Relaxed structures from a DFT study of cyclo[CH(SiCl2)CHCHCHCH] adsorbed on Si-terminated hexagonal MoSi2(10-11)

They can include metastable forms and reference structures, such as a clean host or a free molecule. Learned potentials proposed many of the starting structures, and made any amorphous part.

A slab (C5Cl2H5Mo18Si43), relaxed in rev-vdW-DF2 with the first 27 atoms held:
73
Lattice="10.3614 0 0 -1.1248 10.3002 0 0 0 22.5" pbc="T T F"
Si 4.466 0.665 6
Si 9.451 2.389 6.018
Si 7.545 4.098 6
Si 2.169 5.822 6.018
Si 0.262 7.532 6
Si 5.248 9.255 6.018
Si 1.502 1.751 6.596
Si 4.58 5.184 6.596
Si 7.659 8.617 6.596
Si 7.383 1.099 7.139
Mo 5.476 2.832 7.148
Si 0.1 4.532 7.139
Mo 8.555 6.265 7.148
Si 3.179 7.965 7.139
Mo 1.273 9.699 7.148
Mo 9.818 0.487 7.717
Mo 2.536 3.92 7.717
Mo 5.614 7.354 7.717
Si 3.408 1.566 8.296
Mo 8.417 3.292 8.287
Si 6.487 4.999 8.296
Mo 1.134 6.726 8.287
Si -0.796 8.433 8.296
Mo 4.213 10.159 8.287
Si 0.491 2.657 8.839
Si 3.57 6.09 8.839
Si 6.649 9.524 8.839
Si 1.383 0.371 9.377
Si 6.359 2.084 9.422
Si 4.475 3.803 9.382
Si 9.46 5.539 9.427
Si 7.534 7.234 9.389
Si 2.158 8.989 9.415
Si 1.503 4.891 10.041
Si 8.773 1.46 10.07
Si 4.556 8.344 10.066
Mo 2.35 2.55 10.478
Si 7.372 4.25 10.534
Mo 8.496 9.406 10.478
Si 4.281 0.824 10.59
Mo 5.439 5.978 10.583
Si 0.056 7.702 10.608
Mo 9.792 3.608 11.116
Mo 2.464 7.07 11.106
Mo 6.715 0.166 11.206
Mo 5.271 3.021 11.605
Mo 1.06 9.919 11.606
Mo 8.391 6.455 11.726
Si 3.362 4.669 11.829
Si 6.507 8.134 11.801
Si 0.326 1.286 11.853
Si 7.663 2.428 12.207
Si 0.47 5.768 12.184
Si 3.43 9.25 12.239
Si 4.363 6.97 12.721
Si 8.802 0.047 12.821
Si 3.215 1.733 12.835
Si 6.41 5.001 12.81
Si 9.395 8.669 12.831
Si 1.486 3.442 12.857
Si 8.651 5.984 14.235
C 5.934 5.551 14.632
C 4.772 6.585 14.561
Cl 8.939 3.911 14.824
H 5.629 4.625 15.14
H 3.843 6.245 15.054
C 5.352 7.828 15.171
C 7.109 6.267 15.348
Cl -0.058 6.81 15.326
H 4.786 8.758 15.254
C 6.625 7.659 15.566
H 7.242 8.43 16.03
H 7.386 5.786 16.304

A slab (C5Cl2H5Mo18Si43), relaxed in rev-vdW-DF2 with the first 27 atoms held:
73
Lattice="10.3614 0 0 -1.1248 10.3002 0 0 0 22.5" pbc="T T F"
Si 4.466 0.665 6
Si 9.451 2.389 6.018
Si 7.545 4.098 6
Si 2.169 5.822 6.018
Si 0.262 7.532 6
Si 5.248 9.255 6.018
Si 1.502 1.751 6.596
Si 4.58 5.184 6.596
Si 7.659 8.617 6.596
Si 7.383 1.099 7.139
Mo 5.476 2.832 7.148
Si 0.1 4.532 7.139
Mo 8.555 6.265 7.148
Si 3.179 7.965 7.139
Mo 1.273 9.699 7.148
Mo 9.818 0.487 7.717
Mo 2.536 3.92 7.717
Mo 5.614 7.354 7.717
Si 3.408 1.566 8.296
Mo 8.417 3.292 8.287
Si 6.487 4.999 8.296
Mo 1.134 6.726 8.287
Si -0.796 8.433 8.296
Mo 4.213 10.159 8.287
Si 0.491 2.657 8.839
Si 3.57 6.09 8.839
Si 6.649 9.524 8.839
Si 7.536 7.252 9.35
Si 1.388 0.356 9.379
Si 6.368 2.086 9.414
Si 4.471 3.803 9.352
Si 9.451 5.555 9.397
Si 2.161 8.946 9.418
Si 1.509 4.888 10.021
Si 8.761 1.494 10.138
Si 4.59 8.321 10.067
Si 4.295 0.783 10.501
Mo 5.484 5.959 10.487
Mo 8.507 9.45 10.52
Mo 2.275 2.501 10.601
Si 7.332 4.205 10.6
Si 0.078 7.681 10.614
Mo 9.771 3.685 11.014
Mo 2.564 7.038 11.134
Mo 6.718 0.154 11.198
Mo 5.209 3.019 11.559
Mo 8.37 6.436 11.601
Mo 1.082 9.866 11.581
Si 0.306 1.295 11.905
Si 3.302 4.646 11.875
Si 6.476 8.073 11.886
Si 3.493 9.253 12.229
Si 7.54 2.354 12.308
Si 0.437 5.898 12.32
Si 3.519 1.513 12.723
Si 1.24 3.644 12.759
Si 4.577 6.863 12.827
Si 6.069 4.987 12.875
Si 9.288 8.546 12.852
Si 7.414 10.075 12.946
Si 8.442 5.249 13.814
C 0.091 1.494 13.903
C 8.214 2.382 14.12
C 9.027 1.095 14.274
C 0.269 2.977 14.285
H 0.849 0.851 14.368
Cl 0.915 6.304 14.423
C 9.161 3.551 14.505
H 7.308 2.373 14.75
H 0.838 3.089 15.221
H 8.965 0.664 15.289
H 9.075 3.718 15.594
Cl 7.997 6.305 15.586

A slab (C5Cl2H5Mo18Si43), relaxed in rev-vdW-DF2 with the first 27 atoms held:
73
Lattice="10.3614 0 0 -1.1248 10.3002 0 0 0 22.5" pbc="T T F"
Si 4.466 0.665 6
Si 9.451 2.389 6.018
Si 7.545 4.098 6
Si 2.169 5.822 6.018
Si 0.262 7.532 6
Si 5.248 9.255 6.018
Si 1.502 1.751 6.596
Si 4.58 5.184 6.596
Si 7.659 8.617 6.596
Si 7.383 1.099 7.139
Mo 5.476 2.832 7.148
Si 0.1 4.532 7.139
Mo 8.555 6.265 7.148
Si 3.179 7.965 7.139
Mo 1.273 9.699 7.148
Mo 9.818 0.487 7.717
Mo 2.536 3.92 7.717
Mo 5.614 7.354 7.717
Si 3.408 1.566 8.296
Mo 8.417 3.292 8.287
Si 6.487 4.999 8.296
Mo 1.134 6.726 8.287
Si -0.796 8.433 8.296
Mo 4.213 10.159 8.287
Si 0.491 2.657 8.839
Si 3.57 6.09 8.839
Si 6.649 9.524 8.839
Si 1.389 0.359 9.393
Si 6.366 2.109 9.402
Si 4.465 3.803 9.363
Si 9.453 5.53 9.432
Si 7.546 7.234 9.375
Si 2.141 8.966 9.416
Si 4.552 8.336 10.012
Si 8.781 1.462 10.07
Si 1.483 4.912 10.088
Mo 2.343 2.55 10.471
Mo 5.44 5.987 10.47
Si 4.248 0.828 10.562
Si 7.351 4.244 10.563
Mo 8.538 9.385 10.56
Si 0.063 7.664 10.71
Mo 6.681 0.212 11.09
Mo 2.557 7.057 11.086
Mo 9.793 3.607 11.187
Mo 5.252 3.038 11.593
Mo 1.132 9.913 11.64
Mo 8.277 6.412 11.667
Si 0.328 1.246 11.822
Si 3.353 4.697 11.822
Si 6.361 8.175 11.831
Si 7.648 2.407 12.209
Si 3.542 9.281 12.165
Si 0.373 5.842 12.396
Si 8.522 0.125 12.834
Si 3.259 1.756 12.808
Si 1.483 3.399 12.815
Si 6.08 5.075 12.798
Si 4.551 6.906 12.795
Si 8.552 8.433 13.032
Si 8.257 5.862 14.245
C 1.424 7.831 14.246
H 2.504 7.922 14.193
C 0.728 6.509 14.251
C 0.567 8.867 14.448
H 0.848 9.914 14.579
H 1.311 5.717 14.747
C -0.814 8.34 14.677
C -0.61 6.829 14.947
Cl 8.561 3.905 15.016
H 8.975 8.861 15.455
Cl 6.81 6.663 15.602
H -0.544 6.64 16.034
